Relaxed structures: MgTlH3

Biaxial strain was applied to MgTlH3 in the (110) plane. Positive strain is tensile. Indices refer to the conventional cell of the ordered crystal (Pm-3m). The atoms and the rest of the lattice relaxed, so that the only stress is the imposed one.

MgTlH3 (Pm-3m), +1% biaxial strain in the (110) plane, relaxed in PBE (VASP):
{"group": "Cmmm", "cell": {"a": 5.688, "b": 5.769, "c": 4.079}, "sites": [["H", "2b", 0, 0.5, 0], ["H", "4f", 0.25, 0.25, 0.5], ["Mg", "2c", 0, 0.5, 0.5], ["Tl", "2a", 0, 0, 0]]}

MgTlH3 (Pm-3m), +2% biaxial strain in the (110) plane, relaxed in PBE (VASP):
{"group": "Cmmm", "cell": {"a": 5.665, "b": 5.826, "c": 4.12}, "sites": [["H", "2b", 0, 0.5, 0], ["H", "4f", 0.25, 0.25, 0.5], ["Mg", "2c", 0, 0.5, 0.5], ["Tl", "2a", 0, 0, 0]]}

MgTlH3 (Pm-3m), +3% biaxial strain in the (110) plane, relaxed in PBE (VASP):
{"group": "Cmmm", "cell": {"a": 5.644, "b": 5.883, "c": 4.16}, "sites": [["H", "2b", 0, 0.5, 0], ["H", "4f", 0.25, 0.25, 0.5], ["Mg", "2c", 0, 0.5, 0.5], ["Tl", "2a", 0, 0, 0]]}

MgTlH3 (Pm-3m), +3% biaxial strain in the (110) plane, other dimensions held, relaxed in PBE (VASP):
{"group": "Cmmm", "cell": {"a": 5.712, "b": 5.883, "c": 4.16}, "sites": [["H", "2b", 0, 0.5, 0], ["H", "4f", 0.25, 0.25, 0.5], ["Mg", "2c", 0, 0.5, 0.5], ["Tl", "2a", 0, 0, 0]]}
